Relaxed point defects in Li2LaAlTe4 (I-42m)

Each is one defect in a periodic cell, named by the atoms that it adds and removes. Nearby atoms may have rearranged, and its site needn't be the most stable one. Unless it was free, the lattice is the bulk crystal's, which may come from another functional.

One Te vacancy (Al6La6Li12Te23, charge +2), loosely relaxed in r2SCAN+rVV10:
47
Lattice="-7.5111 0 8.0968 -7.5111 0 -8.0968 -3.7555 -11.2666 -4.0484" pbc="T T T"
Te -12.732 -9.65 -6.717
Te -9.692 -5.274 -6.671
Li -7.478 -11.209 -6.053
Li -15.026 -11.163 -6.033
Li -11.186 -7.46 -6.016
Li -7.461 -3.764 -6.002
Te -9.136 -1.612 -5.654
Te -8.981 -9.008 -5.548
Te -13.501 -6.032 -5.45
Te -5.889 -5.937 -5.42
La -11.276 -3.785 -4.141
La -11.188 -11.202 -3.976
Al -15.053 -7.552 -3.994
Al -7.441 -7.529 -4.026
Al -8.215 -0.675 -3.5
Te -13.433 -1.523 -2.69
Te -5.913 -1.456 -2.717
Te -5.886 -9.129 -2.63
Te -9.01 -5.967 -2.632
Te -13.616 -9.067 -2.47
Te -16.601 -6.115 -2.495
Li -15.03 -3.788 -2.192
Li -11.296 -7.483 -2.06
Li -7.572 -11.245 -2.014
Li -3.855 -7.47 -2.025
Li -7.444 -3.737 -1.972
Te -9.729 -9.657 -1.46
Te -12.751 -5.209 -1.489
Te -2.244 -2.243 -1.519
Te -5.302 -5.295 -1.426
Te -9.638 -2.098 -1.441
Al -11.232 -11.25 -0.054
La -7.523 -7.488 -0.006
Al -3.744 -3.777 -0.02
Al -11.276 -3.674 -0.011
La -14.826 -7.288 0.095
Te -12.784 -9.723 1.385
Te -9.728 -5.226 1.388
Te -5.307 -2.231 1.37
Te -12.841 -2.115 1.391
Li -11.219 -7.496 2.017
Li -7.463 -3.795 1.959
Li -11.157 -0.112 2.07
Te -8.98 -1.583 2.6
Te -9.098 -9.06 2.678
La -11.239 -3.776 4.028
La -7.609 -0.115 7.874

One La vacancy (Al6La5Li12Te24, charge -3), loosely relaxed in r2SCAN+rVV10:
47
Lattice="-7.5111 0 8.0968 -7.5111 0 -8.0968 -3.7555 -11.2666 -4.0484" pbc="T T T"
Te -9.681 -9.672 -9.402
Al -11.261 -11.264 -8.097
Te -9.714 -5.272 -6.756
Te -12.797 -9.751 -6.63
Li -7.468 -11.23 -6.053
Li -11.227 -7.514 -6.123
Li -7.527 -3.722 -6.101
Te -13.431 -5.939 -5.518
Te -9.031 -9.027 -5.405
Te -6.025 -5.999 -5.43
Te -9.086 -1.603 -5.347
Al -15.019 -7.523 -4.179
La -11.269 -11.263 -4.063
La -11.259 -3.667 -4.06
Al -7.51 -7.524 -3.935
Te -13.431 -1.589 -2.764
Te -13.488 -9.017 -2.714
Te -16.509 -6.002 -2.686
Te -9.113 -5.951 -2.596
Te -5.986 -1.497 -2.559
Te -5.995 -9.037 -2.504
Li -3.715 -7.559 -2.074
Li -15.051 -11.227 -2.032
Li -11.304 -7.515 -1.952
Li -14.998 -3.711 -1.984
Li -7.531 -3.732 -2.045
Li -11.306 -0.031 -1.996
Te -2.228 -2.24 -1.591
Te -9.741 -9.751 -1.505
Te -5.292 -5.319 -1.476
Te -12.809 -5.269 -1.366
Te -9.762 -2.231 -1.345
Al -3.718 -3.738 -0.13
Al -11.259 -11.261 -0.014
La -15.025 -7.569 -0.01
La -7.495 -7.507 -0.009
Al -11.301 -3.734 0.113
Te -12.854 -9.674 1.282
Te -5.266 -2.242 1.33
Te -9.725 -5.311 1.449
Te -12.792 -2.235 1.576
Li -7.496 -3.732 2.048
Li -3.718 -0.034 2.036
Li -11.304 -7.564 2.094
Te -9.017 -9.032 2.473
Te -9.026 -1.501 2.545
La -11.263 -3.789 4.041

One Al vacancy (Al5La6Li12Te24, charge -2, atomic moments summing to 0.6 μB), relaxed in r2SCAN+rVV10:
47
Lattice="-7.5111 0 8.0968 -7.5111 0 -8.0968 -3.7555 -11.2666 -4.0484" pbc="T T T"
Te -9.701 -9.758 -9.331
La -7.571 -7.592 -8.161
La -7.534 -0.03 -7.862
Te -12.811 -9.721 -6.838
Te -9.753 -5.336 -6.707
Li -14.995 -11.207 -6.129
Li -11.344 -7.544 -6.104
Li -7.571 -3.757 -6.033
Te -9.055 -9.054 -5.492
Te -6 -5.99 -5.508
Te -13.499 -5.922 -5.465
Te -9.049 -1.572 -5.339
La -11.299 -11.232 -4.284
Al -15.016 -7.511 -4.053
La -11.169 -3.675 -4.139
Al -7.515 -7.516 -4.048
La -3.817 -3.697 -4.006
Te -5.966 -1.529 -2.847
Te -13.441 -9.039 -2.67
Te -5.985 -9.056 -2.604
Te -16.561 -5.982 -2.616
Te -9.032 -5.965 -2.62
Te -13.478 -1.509 -2.605
Li -14.989 -3.76 -2.051
Li -7.466 -3.708 -2.092
Li -3.799 -0.048 -2.097
Li -15.045 -11.225 -1.981
Li -11.236 -7.493 -2.017
Li -3.71 -7.578 -1.907
Te -12.783 -5.291 -1.451
Te -9.735 -9.736 -1.449
Te -5.294 -5.316 -1.43
Te -9.742 -2.211 -1.447
Te -2.199 -2.223 -1.418
Al -11.268 -11.256 0.002
Al -11.26 -3.764 -0.003
Al -3.758 -3.75 -0.016
La -7.419 -7.614 0.104
Te -5.339 -2.189 1.327
Te -12.809 -2.234 1.429
Te -12.813 -9.759 1.468
Te -9.736 -5.273 1.461
Li -11.282 -7.501 2.028
Li -7.531 -3.73 2.026
Li -3.732 -0.05 2.126
Te -9.046 -1.497 2.58
Te -9.09 -9.063 2.689

One interstitial Te atom (Al6La6Li12Te25, charge -2), loosely relaxed in r2SCAN+rVV10:
49
Lattice="-7.5111 0 8.0968 -7.5111 0 -8.0968 -3.7555 -11.2666 -4.0484" pbc="T T T"
Te -9.684 -9.743 -9.456
Te -9.679 -5.205 -6.66
Te -12.507 -9.687 -6.453
Li -7.557 -11.263 -6.259
Li -7.307 -3.804 -6.259
Li -11.087 -7.398 -5.869
Te -8.761 -1.653 -5.694
Te -13.525 -6.116 -5.649
Li -14.913 -11.259 -5.459
Te -8.923 -9.04 -5.483
Te -5.976 -5.978 -5.479
La -18.745 -11.262 -4.056
Al -15.056 -7.5 -4.112
La -11.259 -3.07 -4.078
Al -7.464 -7.498 -4
Al -7.509 -0.036 -4.047
Te -5.828 -9.095 -2.751
Te -5.965 -1.593 -2.664
Li -7.638 -11.23 -2.648
Te -13.602 -9.054 -2.641
Te -16.536 -5.973 -2.63
Te -9 -6.122 -2.459
Te -13.767 -1.68 -2.431
Li -11.427 -7.423 -2.267
Li -3.663 -7.554 -2.027
Li -7.448 -3.891 -2.018
Te -10.006 -9.71 -1.687
Li -15.221 -3.828 -1.651
Te -5.234 -5.398 -1.524
Te -12.827 -5.24 -1.451
Te -2.363 -2.18 -1.437
Te -9.61 -2.322 -1.34
Al -3.797 -3.842 -0.061
La -7.497 -8.153 -0.009
La -15.002 -7.495 -0.008
Al -11.216 -3.846 0.039
La -7.521 -0.121 -0.015
Te -12.844 -9.76 1.333
Te -5.428 -2.331 1.301
Te -12.655 -2.184 1.412
Te -9.781 -5.377 1.52
Li -11.346 -7.559 2.036
Li -7.563 -3.892 2.077
Li -11.217 -0.001 2.269
Te -9.044 -1.602 2.633
Te -9.172 -9.094 2.717
La -11.25 -3.801 4.049
Al -7.49 -0.046 4.025
Te -3.77 -0.012 4.049

One interstitial Te atom (Al6La6Li12Te25, charge -1, atomic moments summing to 0.6 μB), relaxed in r2SCAN+rVV10:
49
Lattice="-7.5111 0 8.0968 -7.5111 0 -8.0968 -3.7555 -11.2666 -4.0484" pbc="T T T"
Te -9.683 -9.732 -9.489
Te -9.682 -5.209 -6.641
Te -12.527 -9.685 -6.507
Li -7.344 -3.808 -6.213
Li -11.102 -7.402 -5.883
Te -13.512 -6.096 -5.624
Te -8.787 -1.619 -5.611
Te -8.946 -9.054 -5.489
Te -5.971 -5.991 -5.489
Li -14.909 -11.264 -5.431
La -18.756 -11.253 -4.054
Al -15.037 -7.495 -4.092
La -11.26 -3.249 -4.074
Al -7.484 -7.498 -4.014
Te -11.271 -0.065 -4.036
Al -7.443 -0.023 -4.031
Te -5.876 -9.094 -2.717
Li -7.633 -11.25 -2.648
Te -13.576 -9.062 -2.638
Te -16.542 -5.981 -2.619
Te -5.944 -1.599 -2.638
Te -9.021 -6.095 -2.493
Te -13.74 -1.625 -2.515
Li -11.412 -7.425 -2.236
Li -3.782 -0.003 -2.188
Li -3.686 -7.549 -2.023
Li -7.453 -3.883 -2.02
Li -15.178 -3.823 -1.713
Te -9.984 -9.707 -1.634
Te -5.239 -5.388 -1.506
Te -12.822 -5.232 -1.485
Te -9.634 -2.317 -1.356
Te -2.314 -2.185 -1.418
Al -3.781 -3.838 -0.05
La -7.507 -8.032 -0.006
La -15.007 -7.496 -0.009
Al -11.229 -3.85 0.03
La -7.518 -0.113 -0.015
Te -5.401 -2.324 1.323
Te -12.847 -9.743 1.358
Te -12.705 -2.2 1.394
Te -9.765 -5.384 1.49
Li -11.323 -7.557 2.032
Li -7.557 -3.889 2.069
Li -11.236 -0.015 2.233
Te -9.064 -1.616 2.608
Te -9.131 -9.093 2.702
La -11.249 -3.819 4.044
Al -7.566 -0.028 4

One interstitial Li atom (Al6La6Li13Te24, charge +1), loosely relaxed in r2SCAN+rVV10:
49
Lattice="-7.5111 0 8.0968 -7.5111 0 -8.0968 -3.7555 -11.2666 -4.0484" pbc="T T T"
Te -9.753 -9.69 -9.484
Al -11.311 -11.261 -8.106
Te -9.681 -5.286 -6.665
Te -12.92 -9.817 -6.638
Li -11.234 -7.589 -6.176
Li -7.508 -3.652 -6.053
Te -8.991 -9.13 -5.467
Te -13.435 -6.015 -5.504
Te -5.988 -5.916 -5.508
Te -9.152 -1.455 -5.526
Al -7.495 -7.483 -4.075
La -11.245 -3.857 -4.052
Al -14.993 -7.491 -4.039
Li -11.153 -0.043 -4.022
Li -7.503 -11.251 -3.108
Te -5.991 -1.551 -2.672
Te -13.501 -9.125 -2.642
Te -5.924 -8.979 -2.642
Te -9.053 -6.007 -2.613
Te -16.497 -5.916 -2.612
Te -13.331 -1.451 -2.594
Li -3.734 0 -2.331
Li -3.682 -7.468 -2.131
Li -11.239 -7.605 -1.956
Li -7.472 -3.801 -2.007
Li -14.959 -3.663 -2.008
Li -15.006 -11.255 -1.68
Te -9.579 -9.819 -1.468
Te -5.236 -5.303 -1.466
Te -12.782 -5.313 -1.442
Te -9.691 -2.269 -1.45
Te -2.231 -2.137 -1.41
Li -11.278 -0.024 -0.902
Al -11.18 -11.265 -0.001
La -15 -7.471 -0.007
La -7.489 -7.449 -0.008
Al -11.248 -3.772 -0.007
Al -3.722 -3.774 -0.009
La -7.489 -0.077 0.001
Te -12.755 -9.702 1.374
Te -9.722 -5.287 1.447
Te -5.294 -2.279 1.428
Te -12.742 -2.125 1.38
Li -7.495 -3.803 2.047
Li -11.288 -7.468 2.077
Te -9.053 -8.995 2.625
Te -8.987 -1.554 2.651
La -11.249 -11.183 4.042
La -11.231 -3.758 4.048

One interstitial La atom (Al6La7Li12Te24, charge +3), loosely relaxed in r2SCAN+rVV10:
49
Lattice="-7.5111 0 8.0968 -7.5111 0 -8.0968 -3.7555 -11.2666 -4.0484" pbc="T T T"
Te -9.74 -9.684 -9.54
Te -9.618 -5.324 -6.684
Te -12.669 -9.765 -6.591
Li -11.122 -7.553 -6.112
Li -7.357 -3.822 -6.098
Te -13.433 -6.05 -5.502
Te -8.891 -1.608 -5.534
Te -8.95 -9.199 -5.426
Te -5.904 -6.04 -5.395
La -3.76 -11.263 -4.052
Al -15.033 -7.582 -4.127
La -11.26 -4.11 -4.06
La -11.259 -0.045 -4.054
Al -7.478 -7.571 -4.003
Al -7.401 -0.034 -4.05
Li -7.604 -11.19 -3.622
Te -13.572 -9.198 -2.692
Te -9.086 -6.056 -2.62
Te -13.62 -1.607 -2.574
Te -5.932 -1.596 -2.607
Li -3.707 -0.027 -2.476
Te -6.069 -9.138 -2.429
Li -7.55 -3.776 -2.177
Li -11.39 -7.569 -2.008
Li -3.827 -7.498 -1.971
Li -15.161 -3.841 -1.975
Te -9.851 -2.193 -1.635
Te -9.854 -9.767 -1.526
Te -12.887 -5.343 -1.434
Te -5.286 -5.22 -1.378
Te -2.27 -2.141 -1.38
Li -11.255 -0.038 -0.41
Al -11.305 -3.763 -0.094
La -15.01 -7.538 -0.007
La -7.507 -7.197 -0.008
La -7.522 -0.095 -0.004
Al -3.7 -3.754 0.077
Te -12.736 -2.132 1.343
Te -12.785 -9.683 1.418
Te -9.711 -5.21 1.362
Te -5.145 -2.174 1.607
Li -11.17 -7.493 1.998
Li -7.436 -3.764 2.144
Te -8.921 -9.167 2.397
Li -11.295 -0.027 2.497
Te -9.068 -1.607 2.597
La -11.241 -3.818 4.049
Al -7.6 -0.036 4.04
Te -9.106 -6.066 5.367

One interstitial La atom (Al6La7Li12Te24, charge +2, atomic moments summing to 0.5 μB), relaxed in r2SCAN+rVV10:
49
Lattice="-7.5111 0 8.0968 -7.5111 0 -8.0968 -3.7555 -11.2666 -4.0484" pbc="T T T"
Te -9.726 -9.696 -9.54
Te -9.635 -5.318 -6.701
Te -12.664 -9.747 -6.619
Li -11.138 -7.532 -6.062
Li -7.372 -3.821 -6.105
Te -13.441 -6.046 -5.511
Te -8.893 -1.611 -5.539
Te -8.947 -9.186 -5.424
Te -5.916 -6.04 -5.418
Al -15.027 -7.575 -4.133
La -11.265 -3.913 -4.063
Al -7.408 -0.035 -4.054
La -3.755 -11.261 -4.048
Al -7.485 -7.556 -3.992
La -11.253 -0.072 -4.049
Li -7.587 -11.2 -3.622
Te -13.572 -9.189 -2.685
Te -9.087 -6.032 -2.616
Te -13.624 -1.612 -2.571
Te -5.932 -1.597 -2.616
Te -6.046 -9.153 -2.464
Li -3.718 -0.031 -2.471
Li -11.376 -7.546 -2.064
Li -7.553 -3.777 -2.136
Li -15.151 -3.842 -1.97
Li -3.818 -7.509 -1.944
Te -9.817 -2.156 -1.584
Te -9.845 -9.748 -1.508
Te -12.868 -5.331 -1.421
Te -5.301 -5.25 -1.397
Te -2.283 -2.151 -1.388
Li -11.257 -0.029 -0.407
Al -11.266 -3.768 -0.075
La -15.008 -7.528 -0.01
La -7.527 -7.368 -0.027
La -7.52 -0.089 -0.011
Al -3.734 -3.766 0.056
Te -12.797 -9.703 1.421
Te -9.701 -5.243 1.384
Te -12.724 -2.144 1.35
Te -5.182 -2.155 1.559
Li -11.179 -7.509 1.983
Li -7.438 -3.78 2.126
Te -8.947 -9.187 2.441
Li -11.285 -0.034 2.497
Te -9.06 -1.609 2.605
La -11.242 -3.825 4.047
Al -7.586 -0.034 4.04
Te -9.1 -6.066 5.382

One interstitial Al atom (Al7La6Li12Te24, charge +3), relaxed in r2SCAN+rVV10:
49
Lattice="-7.5111 0 8.0968 -7.5111 0 -8.0968 -3.7555 -11.2666 -4.0484" pbc="T T T"
Te -9.786 -9.668 -9.472
Al -11.314 -11.258 -8.105
Te -13.139 -9.885 -6.726
Te -9.622 -5.243 -6.672
Li -11.17 -7.512 -6.211
Li -7.46 -3.677 -6.008
Te -9.048 -9.198 -5.467
Te -13.404 -6.037 -5.514
Te -5.995 -5.94 -5.496
Te -9.36 -1.382 -5.448
Al -7.553 -7.501 -4.109
La -11.236 -3.97 -4.059
Al -11.244 -0.009 -4.058
Al -14.921 -7.51 -4.004
Li -7.54 -11.215 -3.379
Te -5.945 -8.961 -2.676
Te -6.029 -1.59 -2.698
Te -13.13 -1.393 -2.693
Te -13.419 -9.174 -2.632
Te -16.482 -5.955 -2.614
Te -9.091 -6.046 -2.608
Li -3.733 0.001 -2.427
Li -3.697 -7.453 -2.164
Li -7.486 -3.847 -2.009
Li -15.006 -3.711 -2.033
Li -11.276 -7.549 -1.809
Li -14.993 -11.245 -1.619
Te -5.2 -5.287 -1.474
Te -9.375 -9.88 -1.382
Te -12.83 -5.273 -1.441
Te -9.7 -2.303 -1.398
Te -2.17 -2.072 -1.431
Li -11.295 -0.059 -0.666
La -14.995 -7.446 -0.007
La -7.48 -7.313 -0.009
Al -11.31 -3.765 0.032
Al -3.652 -3.754 -0.048
La -7.503 -0.242 -0.001
Te -12.709 -9.667 1.357
Te -5.276 -2.291 1.365
Te -12.795 -2.058 1.379
Te -9.745 -5.283 1.451
Li -7.475 -3.835 2.02
Li -11.264 -7.452 2.161
Te -9.025 -8.99 2.682
Te -8.953 -1.591 2.673
La -11.254 -11.031 4.043
La -11.224 -3.799 4.048
Al -7.429 0.001 4.043

One interstitial Al atom (Al7La6Li12Te24, charge +2, atomic moments summing to 0.5 μB), relaxed in r2SCAN+rVV10:
49
Lattice="-7.5111 0 8.0968 -7.5111 0 -8.0968 -3.7555 -11.2666 -4.0484" pbc="T T T"
Te -9.735 -9.659 -9.483
Al -11.247 -11.26 -8.112
Te -12.986 -9.872 -6.695
Te -9.641 -5.26 -6.659
Li -7.492 -11.255 -6.45
Li -11.192 -7.541 -6.18
Li -7.444 -3.688 -6.049
Te -9.018 -9.159 -5.456
Te -13.406 -6.016 -5.515
Te -5.973 -5.938 -5.474
Te -9.113 -1.433 -5.549
Al -7.527 -7.49 -4.07
La -11.24 -3.846 -4.057
Al -11.246 -0.102 -4.075
Al -14.955 -7.496 -4.047
Li -7.499 -11.24 -3.289
Te -13.458 -9.14 -2.654
Te -5.986 -1.576 -2.663
Te -5.959 -8.991 -2.632
Te -16.512 -5.953 -2.635
Te -9.087 -6.022 -2.607
Te -13.355 -1.433 -2.588
Li -3.714 -7.464 -2.108
Li -7.489 -3.826 -2.031
Li -15.035 -3.712 -1.976
Li -11.276 -7.556 -1.875
Li -14.992 -11.246 -1.66
Te -9.712 -2.268 -1.458
Te -9.537 -9.85 -1.424
Te -12.825 -5.281 -1.449
Te -5.23 -5.282 -1.445
Te -2.22 -2.099 -1.408
Li -11.29 -0.056 -0.77
Al -11.244 -11.263 0.003
La -14.995 -7.452 -0.004
La -7.485 -7.383 -0.005
Al -11.272 -3.771 -0.007
Al -3.689 -3.759 -0.005
La -7.496 -0.126 -0.004
Te -12.753 -9.664 1.379
Te -9.727 -5.281 1.432
Te -5.255 -2.252 1.441
Te -12.749 -2.101 1.373
Li -7.474 -3.815 2.041
Li -11.253 -7.461 2.133
Te -9.012 -9.012 2.619
Te -8.991 -1.579 2.647
La -11.238 -11.141 4.046
La -11.226 -3.782 4.048

Te in place of one Li atom (Al6La6Li11Te25, charge +1), relaxed in r2SCAN+rVV10:
48
Lattice="-7.5111 0 8.0968 -7.5111 0 -8.0968 -3.7555 -11.2666 -4.0484" pbc="T T T"
Te -9.671 -9.923 -9.626
Te -12.838 -9.782 -6.682
Te -9.747 -5.274 -6.725
Li -11.286 -7.527 -6.512
Li -7.553 -3.791 -6.089
Li -7.472 -11.177 -5.996
Te -9.103 -8.996 -5.506
Te -13.46 -6.027 -5.54
Te -6.043 -5.969 -5.453
Te -9.069 -1.599 -5.497
La -11.304 -3.82 -4.07
Al -7.571 -0.023 -4.089
Al -14.921 -7.56 -4.025
Al -7.608 -7.468 -4.024
Te -13.437 -1.502 -2.683
Te -5.918 -1.453 -2.688
Te -13.444 -9.097 -2.569
Te -9.075 -5.926 -2.556
Te -6.229 -9.108 -2.484
Te -16.315 -5.927 -2.502
Li -7.636 -3.586 -2.436
Li -11.258 -7.52 -2.118
Te -3.786 -7.476 -2.126
Li -11.248 -0.033 -1.982
Li -14.875 -3.62 -1.706
Te -5.338 -5.017 -1.638
Te -12.764 -5.321 -1.452
Te -2.175 -2.166 -1.499
Te -9.771 -9.731 -1.432
Te -9.734 -2.219 -1.385
Al -3.696 -3.687 -0.058
Al -11.309 -11.23 0.024
Al -11.216 -3.839 0.004
La -15.008 -0.059 -0.045
La -7.473 -0.005 -0.015
La -14.914 -7.521 0.068
La -7.655 -7.54 0.084
Te -12.848 -2.299 1.351
Te -5.319 -2.267 1.383
Te -12.735 -9.653 1.528
Te -9.776 -5.359 1.543
Li -11.173 -0.133 1.621
Li -7.527 -3.804 2.039
Li -3.906 -0.185 2.457
Te -9.025 -1.531 2.608
Te -8.99 -9.084 2.677
Li -11.267 -7.498 2.726
La -11.259 -3.617 3.961

Te in place of one Li atom (Al6La6Li11Te25, charge +3), relaxed in r2SCAN+rVV10:
48
Lattice="-7.5111 0 8.0968 -7.5111 0 -8.0968 -3.7555 -11.2666 -4.0484" pbc="T T T"
Te -9.872 -9.76 -9.636
Te -12.85 -9.684 -6.67
Te -9.657 -5.348 -6.636
Li -11.251 -7.525 -6.139
Li -7.499 -11.254 -5.995
Li -7.537 -3.703 -6.001
Te -9.149 -1.564 -5.558
Te -9.047 -9.051 -5.512
Te -13.477 -6.006 -5.513
Te -5.97 -5.949 -5.398
La -11.282 -3.798 -4.057
Al -7.701 -0.01 -4.097
Al -14.909 -7.573 -4.019
Al -7.643 -7.444 -4.027
Te -3.786 -7.502 -2.811
Te -5.954 -1.43 -2.774
Te -13.395 -1.483 -2.701
Te -13.455 -9.096 -2.543
Te -6.221 -9.065 -2.522
Te -16.336 -5.961 -2.51
Te -9.063 -5.902 -2.536
Li -7.535 -3.644 -2.195
Li -11.266 -7.496 -2.03
Li -14.885 -3.602 -1.97
Li -11.238 -0.006 -1.954
Te -9.722 -9.728 -1.481
Te -5.148 -5.267 -1.546
Te -2.172 -2.212 -1.536
Te -12.807 -5.279 -1.424
Te -9.715 -2.188 -1.433
Al -11.251 -11.245 -0.032
Al -3.555 -3.777 -0.026
Al -11.244 -3.738 -0.021
La -7.501 -0.002 -0.039
La -14.877 -7.516 0.089
La -7.66 -7.504 0.097
Te -5.361 -2.396 1.235
Te -12.842 -2.22 1.398
Te -12.774 -9.733 1.459
Te -9.776 -5.284 1.49
Li -11.203 -0.045 1.954
Li -11.274 -7.5 2.073
Li -7.534 -3.814 2.072
Li -3.956 -0.236 2.135
Te -8.987 -1.544 2.571
Te -9.066 -9.043 2.692
La -11.238 -3.576 3.937
La -7.524 -0.138 7.981

Te in place of one Li atom (Al6La6Li11Te25, charge -1), loosely relaxed in r2SCAN+rVV10:
48
Lattice="-7.5111 0 8.0968 -7.5111 0 -8.0968 -3.7555 -11.2666 -4.0484" pbc="T T T"
Te -9.452 -9.874 -9.331
Te -12.768 -9.755 -6.712
Te -9.749 -5.221 -6.707
Li -11.244 -7.504 -6.328
Li -7.604 -3.644 -6.241
Te -6.193 -5.936 -5.639
Te -9.02 -1.42 -5.557
Te -9.101 -9.079 -5.535
Te -13.398 -5.964 -5.511
Al -7.685 -7.433 -4.154
Al -14.834 -7.575 -4.115
La -11.274 -3.713 -4.052
Al -7.447 -0.046 -4.012
La -3.898 -4.155 -3.947
Te -3.745 -7.509 -3.16
Te -9.168 -5.935 -2.663
Te -13.393 -9.102 -2.622
Te -6.227 -8.982 -2.647
Te -16.296 -6.021 -2.627
Te -6.029 -1.622 -2.54
Te -13.471 -1.447 -2.513
Li -3.774 -0.053 -2.174
Li -11.156 -0.034 -2.14
Li -11.292 -7.493 -1.993
Li -7.644 -3.733 -2.008
Li -14.989 -3.599 -1.906
Te -2.324 -2.315 -1.569
Te -9.718 -9.696 -1.417
Te -12.83 -5.253 -1.446
Te -9.786 -2.233 -1.378
Te -5.55 -5.204 -1.223
La -14.994 -7.602 0.002
La -7.532 -7.423 0.007
Al -3.813 -3.716 0.002
La -7.498 -0.039 0.009
Al -11.315 -3.763 0.065
Te -12.769 -9.726 1.442
Te -9.767 -5.347 1.441
Te -5.28 -2.181 1.497
Te -12.777 -2.273 1.571
Li -7.498 -3.799 1.951
Li -11.139 -0.13 1.991
Li -11.275 -7.519 2.174
Li -3.801 -0.039 2.168
Te -8.822 -9.084 2.502
Te -8.964 -1.577 2.62
Al -7.478 -0.012 4.053
La -11.116 -10.791 4.165

Te in place of one Li atom (Al6La6Li11Te25, charge -3), loosely relaxed in r2SCAN+rVV10:
48
Lattice="-7.5111 0 8.0968 -7.5111 0 -8.0968 -3.7555 -11.2666 -4.0484" pbc="T T T"
Te -9.618 -9.759 -9.384
La -7.561 -7.581 -8.103
Te -12.718 -9.719 -6.64
Te -9.791 -5.188 -6.639
Li -11.227 -7.473 -6.208
Li -7.618 -3.63 -6.187
Te -6.228 -5.968 -5.71
Te -9.054 -1.423 -5.505
Te -9.098 -9.051 -5.445
Te -13.391 -5.978 -5.389
Al -7.522 -7.52 -4.051
La -11.27 -11.265 -4.023
La -3.766 -10.49 -3.984
Al -15.005 -7.491 -4.015
La -3.752 -4.44 -3.983
La -11.241 -3.713 -4.03
Al -7.457 -0.029 -3.992
Te -3.758 -7.504 -3.853
Te -9.085 -5.955 -2.679
Te -13.488 -9.07 -2.626
Te -13.453 -1.425 -2.585
Te -6.06 -1.592 -2.497
Te -6.315 -9.172 -2.427
Te -16.218 -5.841 -2.414
Li -11.306 -7.473 -2.204
Li -11.12 -0.03 -2.148
Li -3.848 -0.079 -2.038
Li -7.562 -3.797 -1.883
Li -14.852 -3.585 -1.737
Te -2.304 -2.314 -1.59
Te -9.876 -9.666 -1.401
Te -12.678 -5.242 -1.416
Te -9.748 -2.204 -1.398
Te -5.4 -5.347 -1.28
La -7.439 -7.459 0.018
Al -3.802 -3.728 -0.043
Al -11.219 -3.73 0.089
Te -12.935 -9.798 1.348
Te -9.592 -5.326 1.342
Te -5.285 -2.2 1.448
Li -11.269 -7.553 1.601
Te -12.736 -2.346 1.641
Li -7.421 -3.798 2.058
Li -11.238 -0.089 2.119
Te -8.781 -9.097 2.445
Li -3.963 -0.052 2.376
Te -8.996 -1.604 2.548
Al -7.57 -0.05 4.023

Te in place of one Li atom (Al6La6Li11Te25, charge -2, atomic moments summing to 0.6 μB), loosely relaxed in r2SCAN+rVV10:
48
Lattice="-7.5111 0 8.0968 -7.5111 0 -8.0968 -3.7555 -11.2666 -4.0484" pbc="T T T"
Te -9.61 -9.775 -9.384
La -7.543 -7.58 -8.112
Te -12.776 -9.753 -6.674
Te -9.752 -5.182 -6.654
Li -11.245 -7.481 -6.367
Li -7.58 -3.628 -6.17
Te -6.216 -5.97 -5.666
Te -9.128 -9.05 -5.501
Te -9.036 -1.421 -5.548
Te -13.371 -5.973 -5.436
Al -7.621 -7.496 -4.095
La -3.746 -10.629 -3.979
Al -14.916 -7.502 -4.035
La -3.787 -4.337 -3.962
La -11.249 -3.715 -4.028
Al -7.468 -0.042 -4.004
Te -3.76 -7.531 -3.711
Te -9.106 -5.936 -2.665
Te -13.452 -9.07 -2.601
Te -6.291 -9.104 -2.537
Te -16.237 -5.887 -2.495
Te -6.065 -1.607 -2.508
Te -13.466 -1.428 -2.536
Li -11.295 -7.467 -2.108
Li -3.853 -0.066 -2.112
Li -11.157 -0.047 -2.076
Li -7.559 -3.799 -1.889
Li -14.916 -3.586 -1.79
Te -2.325 -2.306 -1.608
Te -9.804 -9.667 -1.384
Te -12.736 -5.234 -1.408
Te -9.748 -2.224 -1.385
Te -5.39 -5.343 -1.261
La -7.466 -7.47 0.021
Al -3.788 -3.716 -0.026
La -7.513 -0.006 0.022
Al -11.238 -3.745 0.097
Te -12.89 -9.778 1.377
Te -9.637 -5.34 1.394
Te -5.277 -2.196 1.465
Li -11.293 -7.541 1.714
Te -12.717 -2.334 1.661
Li -7.436 -3.789 2.049
Li -11.216 -0.079 2.079
Li -3.895 -0.051 2.315
Te -8.802 -9.088 2.52
Te -8.974 -1.577 2.562
Al -7.53 -0.033 4.039

Te in place of one La atom (Al6La5Li12Te25, charge +1), loosely relaxed in r2SCAN+rVV10:
48
Lattice="-7.5111 0 8.0968 -7.5111 0 -8.0968 -3.7555 -11.2666 -4.0484" pbc="T T T"
Te -10.011 -10.002 -10.033
Al -11.128 -11.16 -7.997
Te -7.403 -0.991 -7.519
Te -12.869 -9.732 -6.71
Te -9.706 -5.212 -6.682
Li -7.325 -3.805 -6.356
Li -11.368 -7.402 -6.256
Te -9.165 -8.907 -5.617
Te -5.933 -5.964 -5.38
Te -13.529 -5.947 -5.392
Te -8.856 -1.769 -5.085
Li -7.296 -11.072 -4.903
La -11.224 -11.145 -4.132
Al -15.125 -7.593 -4.119
La -11.414 -3.814 -4.13
Al -7.665 -7.471 -4.033
Te -9.174 -5.889 -2.651
Te -6.289 -9.166 -2.632
Te -13.656 -9.102 -2.611
Li -7.385 -3.639 -2.551
Te -5.647 -1.314 -2.613
Te -16.648 -6.179 -2.53
Li -4.051 -7.647 -2.395
Li -15.019 -3.766 -2.438
Li -11.474 -7.42 -2.213
Te -9.608 -2.176 -1.64
Te -9.952 -9.659 -1.52
Te -2.152 -2.274 -1.508
Li -11.375 -0.03 -1.471
Te -5.374 -5.28 -1.407
Te -12.875 -5.092 -1.318
Li -7.658 -11.253 -1.238
Li -14.972 -10.948 -0.666
La -7.602 -7.51 -0.079
Al -11.007 -3.764 -0.085
Al -3.736 -3.748 -0.062
Al -11.421 -11.176 -0.015
La -14.906 -7.324 0.039
Te -13.163 -9.799 1.297
Te -5.168 -2.084 1.34
Te -9.712 -5.382 1.419
Li -7.346 -3.847 1.508
Te -11.937 -1.88 1.559
Li -11.384 -7.664 1.804
Te -9.089 -9.016 2.414
Te -9.002 -1.756 2.525
La -11.153 -3.945 4.158
Te -5.952 -1.465 5.269
